Relaxed structures from a DFT study of interstitial H at the metastable form of the Σ5 (310)[001] symmetric tilt grain boundary in θ-CuAl2

They can include metastable forms and reference structures, such as a clean host or a free molecule. Learned potentials proposed many of the starting structures, and made any amorphous part.

A periodic cell (Al112Cu56H), relaxed in r2SCAN with the first 24 atoms held:
169
Lattice="9.5995 0 0 -2.3999 9.4891 0 0 0 26.8257" pbc="T T T"
Al 3.6 2.923 0.104
Al 8.4 2.923 0.104
Al -1.199 8.609 0.603
Al 3.6 8.609 0.603
Al 1.2 2.203 1.254
Al 6 2.203 1.254
Cu 0.021 4.552 1.333
Cu 2.38 4.552 1.333
Cu 4.82 4.552 1.333
Cu 7.179 4.552 1.333
Al 3.6 0.436 1.421
Al 8.4 0.436 1.421
Al 1.2 6.786 1.358
Al 6 6.786 1.358
Al 1.2 6.831 25.486
Al 6 6.831 25.486
Al 1.2 3.562 25.773
Al 6 3.562 25.773
Cu 0.025 1.041 26.032
Cu 2.376 1.041 26.032
Cu 4.824 1.041 26.032
Cu 7.175 1.041 26.032
Al -1.199 5.928 26.422
Al 3.6 5.928 26.422
Al 3.588 2.861 2.872
Al 8.387 2.86 2.872
Al -1.203 6.095 2.889
Al 3.597 6.096 2.887
Cu -0.005 8.316 2.971
Cu 2.395 8.31 2.976
Cu 4.795 8.316 2.972
Cu 7.195 8.31 2.976
Al 1.186 0.972 3.523
Al 5.986 0.972 3.523
Al 1.191 4.268 3.551
Al 5.99 4.268 3.551
Al 1.185 6.721 4.633
Al 5.983 6.72 4.633
Al 3.586 0.324 4.712
Al 8.387 0.324 4.714
Cu -0.022 2.596 5.052
Cu 2.382 2.591 5.054
Cu 4.778 2.594 5.053
Cu 7.182 2.59 5.054
Al -1.221 4.841 5.298
Al 3.578 4.843 5.293
Al -1.214 8.027 5.277
Al 3.587 8.026 5.279
Al 1.166 0.932 6.546
Al 5.973 0.932 6.548
Al 1.172 4.179 6.651
Al 5.976 4.176 6.652
Cu -0.029 6.408 6.897
Cu 2.372 6.409 6.897
Cu 4.772 6.403 6.898
Cu 7.172 6.412 6.895
Al 1.168 8.639 7.134
Al 5.964 8.641 7.138
Al 3.572 2.351 7.268
Al 8.37 2.354 7.273
Al 3.565 4.769 8.476
Al 8.364 4.772 8.479
Al -1.236 7.989 8.472
Al 3.567 7.982 8.483
Cu -0.044 0.705 8.777
Cu 2.363 0.705 8.764
Cu 4.763 0.698 8.769
Cu 7.169 0.707 8.779
Al 1.141 2.962 9.03
Al 5.985 2.962 9.035
Al 1.169 6.127 9.147
Al 5.964 6.128 9.147
Al 3.563 2.254 10.336
Al 1.164 8.557 10.357
Al 5.958 8.55 10.355
Al 8.359 2.208 10.467
Cu -0.049 4.487 10.731
Cu 2.362 4.46 10.738
Cu 4.755 4.469 10.739
Cu 7.169 4.493 10.735
Al -1.234 6.797 10.836
Al 3.56 6.786 10.848
Al 1.167 0.364 10.949
Al 5.952 0.376 10.96
Al 1.1 2.7 12.076
Al 6.01 2.715 12.08
Al 1.159 5.906 12.37
Al 5.956 5.927 12.363
Cu -0.019 8.416 12.614
Cu 2.34 8.419 12.618
Cu 4.786 8.448 12.621
Cu 7.132 8.452 12.625
Al 3.551 3.68 12.926
Al 8.359 3.631 13.004
H 3.567 1.948 13.131
Al -1.249 6.57 13.526
Al 3.565 6.579 13.552
Al 8.361 0.903 14.017
Al 3.56 0.618 14.2
Cu 2.337 4.897 14.731
Cu 4.777 4.894 14.729
Al 1.158 7.245 14.687
Al 5.957 7.276 14.677
Al 1.081 2.705 14.776
Al 6.036 2.708 14.782
Cu -0.027 4.958 14.771
Cu 7.138 4.961 14.77
Al -1.289 9.048 14.852
Al 3.609 9.037 14.852
Al 3.56 3.39 16.316
Al 8.357 3.398 16.318
Al -1.234 6.642 16.298
Al 3.569 6.595 16.294
Cu -0.042 1.181 16.42
Cu 2.355 1.185 16.38
Cu 4.77 1.181 16.379
Cu 7.168 1.169 16.412
Al 1.164 8.515 16.937
Al 5.97 8.514 16.943
Al 1.166 5.216 16.974
Al 5.961 5.217 16.971
Al 1.174 2.768 18.059
Al 5.973 2.764 18.056
Al -1.228 9.162 18.132
Al 3.562 9.16 18.132
Cu -0.027 6.899 18.479
Cu 2.377 6.892 18.468
Cu 4.774 6.896 18.472
Cu 7.176 6.891 18.477
Al 3.572 1.466 18.69
Al 8.373 1.464 18.709
Al 3.58 4.646 18.714
Al 8.381 4.649 18.718
Al 1.189 8.561 19.961
Al 5.99 8.556 19.966
Al 1.183 5.316 20.081
Al 5.977 5.314 20.08
Cu -0.012 3.084 20.32
Cu 2.388 3.088 20.319
Cu 4.788 3.08 20.314
Cu 7.187 3.09 20.321
Al 1.195 0.853 20.548
Al 5.995 0.852 20.546
Al -1.212 7.138 20.695
Al 3.586 7.137 20.691
Al 3.594 1.505 21.891
Al 8.392 1.504 21.89
Al 3.599 4.723 21.905
Al 8.4 4.726 21.907
Cu -0.009 8.787 22.183
Cu 2.403 8.789 22.183
Cu 4.79 8.784 22.182
Cu 7.203 8.789 22.186
Al 1.201 6.54 22.466
Al 5.998 6.54 22.465
Al 1.195 3.38 22.573
Al 5.996 3.381 22.571
Al 1.199 0.95 23.762
Al 5.999 0.949 23.76
Al -1.198 7.294 23.869
Al 3.602 7.296 23.873
Al 3.602 2.71 24.245
Al 8.403 2.71 24.244
Cu -0.005 5.029 24.172
Cu 2.41 5.027 24.169
Cu 4.795 5.029 24.171
Cu 7.209 5.027 24.17
Al 1.199 9.152 24.343
Al 5.997 9.151 24.343

A periodic cell (Al112Cu56H), relaxed in r2SCAN with the first 24 atoms held:
169
Lattice="9.5995 0 0 -2.3999 9.4891 0 0 0 26.8257" pbc="T T T"
Al 3.6 2.923 0.104
Al 8.4 2.923 0.104
Al -1.199 8.609 0.603
Al 3.6 8.609 0.603
Al 1.2 2.203 1.254
Al 6 2.203 1.254
Cu 0.021 4.552 1.333
Cu 2.38 4.552 1.333
Cu 4.82 4.552 1.333
Cu 7.179 4.552 1.333
Al 3.6 0.436 1.421
Al 8.4 0.436 1.421
Al 1.2 6.786 1.358
Al 6 6.786 1.358
Al 1.2 6.831 25.486
Al 6 6.831 25.486
Al 1.2 3.562 25.773
Al 6 3.562 25.773
Cu 0.025 1.041 26.032
Cu 2.376 1.041 26.032
Cu 4.824 1.041 26.032
Cu 7.175 1.041 26.032
Al -1.199 5.928 26.422
Al 3.6 5.928 26.422
Al 3.587 2.864 2.873
Al 8.389 2.865 2.873
Al -1.203 6.103 2.883
Al 3.599 6.103 2.881
Cu -0.006 8.324 2.977
Cu 2.394 8.315 2.974
Cu 4.795 8.323 2.966
Cu 7.196 8.32 2.979
Al 1.186 0.985 3.524
Al 5.985 0.978 3.526
Al 5.99 4.282 3.548
Al 1.188 4.277 3.551
Al 1.178 6.732 4.633
Al 5.989 6.735 4.626
Al 3.587 0.336 4.712
Al 8.386 0.339 4.71
Cu 4.776 2.611 5.048
Cu 7.183 2.61 5.05
Cu -0.022 2.61 5.057
Cu 2.379 2.601 5.058
Al -1.215 4.865 5.293
Al 3.572 4.856 5.289
Al 3.584 8.036 5.263
Al -1.214 8.056 5.287
Al 5.967 0.944 6.525
Al 1.168 0.964 6.577
Al 5.973 4.212 6.625
Al 1.173 4.192 6.658
Cu -0.028 6.429 6.903
Cu 2.369 6.429 6.889
Cu 4.77 6.431 6.878
Cu 7.172 6.44 6.888
Al 1.155 8.668 7.136
Al 5.974 8.669 7.139
Al 3.571 2.375 7.264
Al 8.369 2.377 7.265
Al 3.565 8.01 8.45
Al 3.562 4.798 8.468
Al 8.362 4.8 8.471
Al -1.238 8.023 8.461
Cu 4.759 0.716 8.741
Cu 7.161 0.724 8.736
Cu -0.045 0.759 8.824
Cu 2.366 0.757 8.826
Al 5.963 2.998 8.981
Al 1.158 3.006 9.056
Al 1.17 6.149 9.142
Al 5.96 6.158 9.124
Al 3.623 2.316 10.324
Al 8.294 2.306 10.339
Al 5.955 8.577 10.35
Al 1.162 8.581 10.355
Cu -0.06 4.504 10.746
Cu 2.373 4.499 10.747
Cu 4.761 4.517 10.718
Cu 7.152 4.51 10.72
Al -1.289 6.812 10.809
Al 3.612 6.82 10.81
Al 1.147 0.296 10.933
Al 5.966 0.317 10.898
H 1.203 1.554 12.013
Al 5.946 2.641 11.967
Al 1.162 6.169 12.154
Al 1.146 3.164 12.403
Al 5.957 5.877 12.396
Cu -0.017 8.45 12.643
Cu 4.782 8.434 12.618
Cu 7.13 8.407 12.63
Cu 2.344 8.479 12.633
Al 3.688 3.521 13.006
Al 8.209 3.503 13.004
Al -1.228 6.523 13.497
Al 3.549 6.543 13.497
Al 3.559 0.849 14.072
Al 8.374 0.835 14.056
Al 1.156 7.207 14.65
Al 5.961 2.668 14.729
Cu -0.021 4.853 14.692
Cu 2.346 4.877 14.704
Cu 4.781 4.924 14.75
Al 5.961 7.266 14.672
Cu 7.142 4.913 14.758
Al 3.56 9.019 14.846
Al -1.234 9.01 14.859
Al 1.176 2.691 15.013
Al 3.592 3.37 16.329
Al 8.345 3.369 16.334
Al -1.225 6.582 16.282
Al 3.572 6.596 16.279
Cu -0.041 1.123 16.442
Cu 2.381 1.115 16.443
Cu 4.775 1.148 16.397
Cu 7.164 1.146 16.391
Al 1.167 5.177 16.942
Al 1.177 8.464 16.916
Al 5.969 8.478 16.948
Al 5.967 5.197 16.971
Al 1.179 2.736 18.074
Al 5.977 2.744 18.06
Al 3.567 9.132 18.13
Al -1.222 9.115 18.153
Cu -0.02 6.856 18.463
Cu 2.381 6.855 18.46
Cu 4.775 6.872 18.478
Cu 7.181 6.862 18.475
Al 3.586 1.434 18.715
Al 8.37 1.438 18.715
Al 3.584 4.62 18.717
Al 8.383 4.62 18.72
Al 1.192 8.522 19.962
Al 5.991 8.527 19.969
Al 1.184 5.291 20.08
Al 5.984 5.29 20.078
Cu -0.009 3.06 20.324
Cu 2.39 3.067 20.327
Cu 4.79 3.061 20.323
Cu 7.19 3.067 20.327
Al 5.997 0.831 20.547
Al 1.197 0.83 20.554
Al -1.207 7.118 20.69
Al 3.587 7.117 20.692
Al 3.596 1.484 21.894
Al 8.394 1.485 21.895
Al 3.599 4.709 21.907
Al 8.401 4.711 21.907
Cu -0.008 8.767 22.185
Cu 2.405 8.771 22.185
Cu 4.792 8.769 22.185
Cu 7.204 8.77 22.191
Al 1.201 6.523 22.461
Al 6 6.524 22.464
Al 1.198 3.371 22.577
Al 5.996 3.368 22.576
Al 1.2 0.939 23.761
Al 6 0.938 23.762
Al -1.195 7.285 23.876
Al 3.602 7.285 23.874
Al 3.603 2.702 24.244
Al 8.405 2.704 24.243
Cu -0.004 5.022 24.172
Cu 2.41 5.021 24.171
Cu 4.795 5.022 24.172
Cu 7.21 5.021 24.17
Al 1.199 9.148 24.343
Al 5.997 9.15 24.346

A periodic cell (Al112Cu56H), relaxed in r2SCAN with the first 24 atoms held:
169
Lattice="9.5995 0 0 -2.3999 9.4891 0 0 0 26.8257" pbc="T T T"
Al 3.6 2.923 0.104
Al 8.4 2.923 0.104
Al -1.199 8.609 0.603
Al 3.6 8.609 0.603
Al 1.2 2.203 1.254
Al 6 2.203 1.254
Cu 0.021 4.552 1.333
Cu 2.38 4.552 1.333
Cu 4.82 4.552 1.333
Cu 7.179 4.552 1.333
Al 3.6 0.436 1.421
Al 8.4 0.436 1.421
Al 1.2 6.786 1.358
Al 6 6.786 1.358
Al 1.2 6.831 25.486
Al 6 6.831 25.486
Al 1.2 3.562 25.773
Al 6 3.562 25.773
Cu 0.025 1.041 26.032
Cu 2.376 1.041 26.032
Cu 4.824 1.041 26.032
Cu 7.175 1.041 26.032
Al -1.199 5.928 26.422
Al 3.6 5.928 26.422
Al 3.589 2.862 2.874
Al 8.389 2.861 2.873
Al -1.202 6.098 2.887
Al 3.599 6.098 2.887
Cu -0.004 8.319 2.971
Cu 2.396 8.314 2.974
Cu 4.796 8.318 2.973
Cu 7.195 8.313 2.977
Al 1.188 0.976 3.525
Al 5.987 0.975 3.525
Al 1.191 4.27 3.55
Al 5.99 4.269 3.552
Al 1.186 6.724 4.63
Al 5.986 6.722 4.635
Al 3.589 0.327 4.715
Al 8.387 0.328 4.716
Cu -0.02 2.6 5.053
Cu 2.383 2.596 5.055
Cu 4.779 2.598 5.056
Cu 7.184 2.595 5.057
Al -1.22 4.847 5.298
Al 3.583 4.846 5.296
Al -1.212 8.032 5.277
Al 3.587 8.032 5.277
Al 1.171 0.938 6.549
Al 5.971 0.935 6.551
Al 1.177 4.185 6.653
Al 5.976 4.181 6.656
Cu -0.026 6.414 6.894
Cu 2.375 6.417 6.891
Cu 4.776 6.411 6.899
Cu 7.173 6.417 6.898
Al 1.169 8.649 7.138
Al 5.968 8.649 7.135
Al 3.572 2.361 7.276
Al 8.373 2.361 7.275
Al 3.565 4.775 8.478
Al 8.365 4.774 8.477
Al -1.232 7.997 8.473
Al 3.567 7.996 8.47
Cu -0.041 0.716 8.775
Cu 2.37 0.719 8.775
Cu 4.757 0.713 8.78
Cu 7.173 0.715 8.776
Al 1.165 2.969 9.041
Al 5.963 2.955 9.044
Al 1.168 6.132 9.141
Al 5.968 6.114 9.154
Al 5.973 8.542 10.347
Al 1.154 8.545 10.351
Al 3.54 2.189 10.5
Al 8.379 2.195 10.492
Cu -0.05 4.495 10.735
Cu 2.37 4.493 10.739
Cu 4.752 4.461 10.738
Cu 7.168 4.461 10.738
Al -1.253 6.799 10.839
Al 3.581 6.79 10.832
Al 5.966 0.322 10.929
Al 1.161 0.383 10.945
Al 5.955 2.644 12.046
Al 1.157 2.756 12.053
Al 1.155 5.955 12.339
Al 5.963 5.862 12.398
Cu 2.338 8.442 12.624
Cu 4.788 8.422 12.612
Cu -0.014 8.476 12.628
Cu 7.14 8.47 12.628
Al 3.638 3.594 12.989
Al 8.274 3.581 12.99
H 1.154 1.832 13.475
Al -1.24 6.585 13.524
Al 3.558 6.561 13.52
Al 3.609 0.89 14.023
Al 8.321 0.874 14.026
Cu -0.024 4.9 14.7
Cu 2.339 4.903 14.714
Al 1.158 7.266 14.669
Al 5.957 7.298 14.667
Al 5.96 2.704 14.765
Cu 4.782 4.951 14.767
Cu 7.133 4.954 14.754
Al 3.559 9.042 14.84
Al -1.233 9.053 14.847
Al 1.165 2.732 14.91
Al 3.582 3.381 16.306
Al 8.34 3.388 16.299
Al -1.224 6.608 16.288
Al 3.565 6.619 16.287
Cu -0.038 1.164 16.41
Cu 2.373 1.153 16.407
Cu 4.772 1.165 16.401
Cu 7.162 1.167 16.397
Al 1.173 8.5 16.941
Al 5.971 8.509 16.946
Al 1.163 5.214 16.954
Al 5.969 5.216 16.976
Al 1.18 2.765 18.059
Al 5.977 2.761 18.059
Al -1.227 9.149 18.14
Al 3.57 9.153 18.135
Cu -0.024 6.883 18.472
Cu 2.381 6.877 18.468
Cu 4.776 6.892 18.474
Cu 7.18 6.885 18.472
Al 3.577 1.456 18.702
Al 8.377 1.459 18.7
Al 3.588 4.635 18.711
Al 8.382 4.636 18.709
Al 1.192 8.546 19.962
Al 5.992 8.552 19.965
Al 1.182 5.307 20.079
Al 5.983 5.304 20.075
Cu -0.009 3.076 20.314
Cu 2.39 3.081 20.318
Cu 4.791 3.074 20.319
Cu 7.19 3.08 20.321
Al 1.198 0.844 20.549
Al 5.998 0.844 20.548
Al -1.21 7.129 20.692
Al 3.589 7.13 20.691
Al 3.596 1.496 21.889
Al 8.396 1.497 21.889
Al 3.602 4.718 21.904
Al 8.401 4.718 21.905
Cu -0.007 8.778 22.183
Cu 2.405 8.782 22.185
Cu 4.793 8.778 22.183
Cu 7.205 8.781 22.187
Al 1.201 6.533 22.463
Al 6 6.532 22.461
Al 1.197 3.377 22.571
Al 5.998 3.376 22.573
Al 1.201 0.945 23.761
Al 6.001 0.944 23.761
Al -1.196 7.289 23.872
Al 3.604 7.292 23.873
Al 3.602 2.707 24.243
Al 8.403 2.707 24.243
Cu -0.004 5.026 24.17
Cu 2.41 5.024 24.168
Cu 4.795 5.026 24.171
Cu 7.21 5.024 24.17
Al 1.199 9.15 24.343
Al 5.997 9.15 24.344

A periodic cell (Al112Cu56H), relaxed in r2SCAN with the first 24 atoms held:
169
Lattice="9.5995 0 0 -2.3999 9.4891 0 0 0 26.8257" pbc="T T T"
Al 3.6 2.923 0.104
Al 8.4 2.923 0.104
Al -1.199 8.609 0.603
Al 3.6 8.609 0.603
Al 1.2 2.203 1.254
Al 6 2.203 1.254
Cu 0.021 4.552 1.333
Cu 2.38 4.552 1.333
Cu 4.82 4.552 1.333
Cu 7.179 4.552 1.333
Al 3.6 0.436 1.421
Al 8.4 0.436 1.421
Al 1.2 6.786 1.358
Al 6 6.786 1.358
Al 1.2 6.831 25.486
Al 6 6.831 25.486
Al 1.2 3.562 25.773
Al 6 3.562 25.773
Cu 0.025 1.041 26.032
Cu 2.376 1.041 26.032
Cu 4.824 1.041 26.032
Cu 7.175 1.041 26.032
Al -1.199 5.928 26.422
Al 3.6 5.928 26.422
Al 3.587 2.86 2.872
Al 8.388 2.858 2.871
Al -1.203 6.095 2.887
Al 3.597 6.096 2.885
Cu -0.005 8.315 2.97
Cu 2.395 8.309 2.974
Cu 4.796 8.315 2.972
Cu 7.194 8.311 2.977
Al 1.187 0.972 3.521
Al 5.983 0.97 3.519
Al 5.991 4.261 3.547
Al 1.188 4.264 3.551
Al 1.184 6.72 4.634
Al 5.983 6.715 4.626
Al 3.587 0.326 4.708
Al 8.386 0.321 4.717
Cu 4.778 2.594 5.05
Cu -0.024 2.592 5.054
Cu 2.382 2.591 5.056
Cu 7.18 2.585 5.05
Al -1.219 4.839 5.295
Al 3.576 4.842 5.292
Al -1.212 8.022 5.273
Al 3.584 8.021 5.274
Al 1.168 0.926 6.542
Al 5.968 0.93 6.545
Al 1.175 4.167 6.644
Al 5.974 4.168 6.65
Cu -0.033 6.414 6.902
Cu 2.376 6.416 6.903
Cu 4.775 6.395 6.882
Cu 7.167 6.402 6.879
Al 1.167 8.645 7.115
Al 5.964 8.633 7.134
Al 3.574 2.343 7.27
Al 8.364 2.352 7.267
Al 3.609 4.758 8.487
Al 8.315 4.762 8.485
Al -1.28 7.975 8.483
Al 3.612 7.976 8.478
Cu -0.049 0.71 8.764
Cu 2.362 0.69 8.764
Cu 4.763 0.684 8.769
Cu 7.17 0.711 8.765
Al 1.154 2.938 9.04
Al 5.967 2.947 9.043
Al 1.158 5.86 9.029
Al 5.965 6.099 9.143
H 1.201 7.297 9.822
Al 3.552 2.252 10.396
Al 5.963 8.535 10.352
Al 8.359 2.201 10.452
Al 1.155 8.787 10.481
Cu 4.758 4.445 10.76
Cu 7.159 4.44 10.758
Cu -0.057 4.476 10.753
Cu 2.367 4.475 10.759
Al 3.654 6.773 10.848
Al 1.115 0.335 10.94
Al 6.002 0.326 10.937
Al -1.327 6.773 10.853
Al 5.95 2.645 12.085
Al 1.144 2.661 12.073
Al 5.961 5.844 12.421
Al 1.155 5.809 12.455
Cu -0.021 8.44 12.636
Cu 2.342 8.443 12.64
Cu 4.792 8.442 12.641
Cu 7.131 8.445 12.646
Al 3.548 3.559 13.011
Al 8.351 3.576 13.009
Al -1.242 6.572 13.541
Al 3.56 6.569 13.537
Al 3.568 0.879 14.043
Al 8.368 0.886 14.027
Al 1.159 7.294 14.679
Al 5.957 7.285 14.686
Al 1.165 2.695 14.775
Al 5.966 2.696 14.782
Cu -0.019 4.933 14.758
Cu 2.34 4.933 14.759
Cu 4.78 4.928 14.758
Cu 7.139 4.934 14.763
Al 3.563 9.051 14.848
Al -1.236 9.052 14.85
Al 3.562 3.393 16.32
Al 8.366 3.392 16.32
Al -1.224 6.627 16.302
Al 3.572 6.624 16.3
Cu -0.03 1.178 16.398
Cu 2.369 1.173 16.401
Cu 4.77 1.178 16.404
Cu 7.17 1.171 16.395
Al 1.17 5.222 16.979
Al 5.969 5.223 16.978
Al 1.175 8.516 16.951
Al 5.976 8.517 16.951
Al 1.179 2.768 18.061
Al 5.979 2.769 18.06
Al -1.224 9.163 18.137
Al 3.575 9.163 18.139
Cu -0.02 6.897 18.484
Cu 2.384 6.892 18.48
Cu 4.78 6.898 18.481
Cu 7.184 6.893 18.479
Al 3.578 1.466 18.704
Al 8.378 1.467 18.701
Al 3.586 4.646 18.72
Al 8.387 4.646 18.72
Al 1.194 8.559 19.968
Al 5.994 8.561 19.967
Al 1.186 5.313 20.082
Al 5.986 5.313 20.08
Cu -0.008 3.082 20.323
Cu 2.392 3.088 20.326
Cu 4.792 3.083 20.322
Cu 7.191 3.089 20.324
Al 1.198 0.853 20.551
Al 5.998 0.853 20.551
Al -1.208 7.137 20.697
Al 3.592 7.137 20.698
Al 3.597 1.504 21.893
Al 8.396 1.503 21.892
Al 3.601 4.724 21.909
Al 8.4 4.726 21.909
Cu -0.006 8.786 22.186
Cu 2.406 8.789 22.188
Cu 4.793 8.785 22.185
Cu 7.206 8.788 22.188
Al 1.2 6.539 22.467
Al 6.001 6.539 22.467
Al 1.198 3.381 22.576
Al 5.997 3.381 22.575
Al 1.201 0.949 23.763
Al 6 0.95 23.762
Al -1.195 7.293 23.872
Al 3.603 7.295 23.874
Al 3.601 2.711 24.245
Al 8.402 2.71 24.245
Cu -0.005 5.029 24.172
Cu 2.409 5.028 24.171
Cu 4.795 5.029 24.173
Cu 7.209 5.027 24.172
Al 1.199 9.151 24.345
Al 5.998 9.152 24.344

A periodic cell (Al112Cu56H), relaxed in r2SCAN with the first 24 atoms held:
169
Lattice="9.5995 0 0 -2.3999 9.4891 0 0 0 26.8257" pbc="T T T"
Al 3.6 2.923 0.104
Al 8.4 2.923 0.104
Al -1.199 8.609 0.603
Al 3.6 8.609 0.603
Al 1.2 2.203 1.254
Al 6 2.203 1.254
Cu 0.021 4.552 1.333
Cu 2.38 4.552 1.333
Cu 4.82 4.552 1.333
Cu 7.179 4.552 1.333
Al 3.6 0.436 1.421
Al 8.4 0.436 1.421
Al 1.2 6.786 1.358
Al 6 6.786 1.358
Al 1.2 6.831 25.486
Al 6 6.831 25.486
Al 1.2 3.562 25.773
Al 6 3.562 25.773
Cu 0.025 1.041 26.032
Cu 2.376 1.041 26.032
Cu 4.824 1.041 26.032
Cu 7.175 1.041 26.032
Al -1.199 5.928 26.422
Al 3.6 5.928 26.422
Al 3.587 2.859 2.871
Al 8.388 2.861 2.872
Al -1.201 6.095 2.888
Al 3.597 6.094 2.888
Cu -0.004 8.314 2.972
Cu 2.395 8.309 2.975
Cu 4.795 8.314 2.971
Cu 7.195 8.309 2.975
Al 1.186 0.97 3.522
Al 5.987 0.969 3.521
Al 1.19 4.263 3.55
Al 5.989 4.264 3.55
Al 1.185 6.717 4.633
Al 5.985 6.717 4.633
Al 3.587 0.322 4.711
Al 8.387 0.322 4.712
Cu -0.021 2.592 5.052
Cu 2.383 2.587 5.053
Cu 4.778 2.591 5.05
Cu 7.183 2.588 5.052
Al -1.219 4.839 5.294
Al 3.579 4.837 5.295
Al -1.212 8.02 5.277
Al 3.587 8.019 5.276
Al 1.17 0.926 6.542
Al 5.971 0.926 6.54
Al 1.175 4.167 6.659
Al 5.975 4.169 6.655
Cu -0.027 6.397 6.899
Cu 2.372 6.401 6.896
Cu 4.773 6.396 6.897
Cu 7.172 6.402 6.895
Al 1.168 8.632 7.129
Al 5.967 8.632 7.129
Al 3.573 2.349 7.269
Al 8.371 2.35 7.27
Al 3.563 4.76 8.483
Al 8.365 4.761 8.484
Al -1.234 7.98 8.472
Al 3.566 7.978 8.471
Cu -0.041 0.699 8.766
Cu 2.37 0.701 8.762
Cu 4.758 0.696 8.759
Cu 7.17 0.699 8.759
Al 1.162 2.947 9.05
Al 5.963 2.944 9.042
Al 5.967 6.106 9.148
Al 1.167 6.106 9.151
Al 1.164 8.535 10.338
Al 5.966 8.536 10.337
Al 3.561 2.187 10.454
Al 8.357 2.188 10.455
Cu -0.049 4.459 10.746
Cu 2.366 4.456 10.746
Cu 4.751 4.459 10.739
Cu 7.164 4.456 10.739
Al -1.238 6.776 10.832
Al 3.568 6.776 10.832
Al 1.166 0.348 10.925
Al 5.962 0.341 10.917
Al 1.149 2.663 12.08
Al 5.949 2.655 12.064
Al 1.163 5.885 12.384
Al 5.961 5.862 12.393
Cu -0.008 8.451 12.605
Cu 2.34 8.456 12.61
Cu 4.79 8.456 12.602
Cu 7.141 8.458 12.608
Al 3.558 3.58 12.992
Al 8.344 3.581 12.988
Al -1.242 6.582 13.518
Al 3.57 6.587 13.52
Al 3.573 0.894 14.003
Al 8.374 0.904 13.997
Al 5.961 7.332 14.636
Cu -0.009 4.945 14.716
Cu 4.779 4.934 14.745
Cu 7.151 4.933 14.748
Cu 2.339 4.953 14.721
Al 1.161 7.305 14.654
Al 1.172 2.704 14.771
Al 5.969 2.701 14.752
Al -1.226 9.06 14.816
Al 3.565 9.071 14.819
Al 3.508 3.401 16.299
Al 8.433 3.393 16.294
Al -1.188 6.635 16.286
Al 3.534 6.648 16.284
Cu -0.021 1.159 16.379
Cu 2.371 1.164 16.379
Cu 4.769 1.193 16.383
Cu 7.178 1.182 16.376
Al 5.968 5.483 16.852
Al 1.176 8.521 16.935
Al 5.975 8.515 16.939
Al 1.172 5.244 16.954
H 5.993 3.985 17.481
Al 1.178 2.78 18.051
Al 3.577 9.146 18.128
Al -1.226 9.166 18.132
Al 5.979 2.517 18.171
Cu -0.018 6.915 18.48
Cu 2.375 6.913 18.48
Cu 4.771 6.897 18.487
Cu 7.19 6.889 18.481
Al 3.529 1.475 18.693
Al 8.431 1.469 18.693
Al -1.163 4.652 18.711
Al 3.53 4.656 18.716
Al 1.186 8.572 19.967
Al 5.995 8.56 19.968
Al 1.182 5.325 20.086
Al 5.981 5.328 20.093
Cu -0.005 3.088 20.334
Cu 2.382 3.093 20.337
Cu 4.784 3.101 20.308
Cu 7.194 3.105 20.309
Al 1.195 0.857 20.552
Al 5.996 0.853 20.559
Al -1.211 7.144 20.697
Al 3.588 7.139 20.7
Al 3.596 1.509 21.888
Al 8.39 1.512 21.891
Al 3.601 4.727 21.91
Al 8.398 4.728 21.911
Cu -0.01 8.79 22.186
Cu 2.403 8.792 22.184
Cu 4.791 8.793 22.183
Cu 7.203 8.795 22.19
Al 1.198 6.545 22.468
Al 5.999 6.546 22.471
Al 1.196 3.383 22.583
Al 5.995 3.386 22.569
Al 1.201 0.951 23.765
Al 5.998 0.954 23.761
Al -1.199 7.299 23.876
Al 3.605 7.304 23.88
Al 3.602 2.713 24.244
Al 8.403 2.712 24.246
Cu -0.005 5.032 24.173
Cu 2.409 5.032 24.17
Cu 4.795 5.031 24.173
Cu 7.209 5.028 24.171
Al 1.198 9.153 24.344
Al 5.996 9.153 24.345
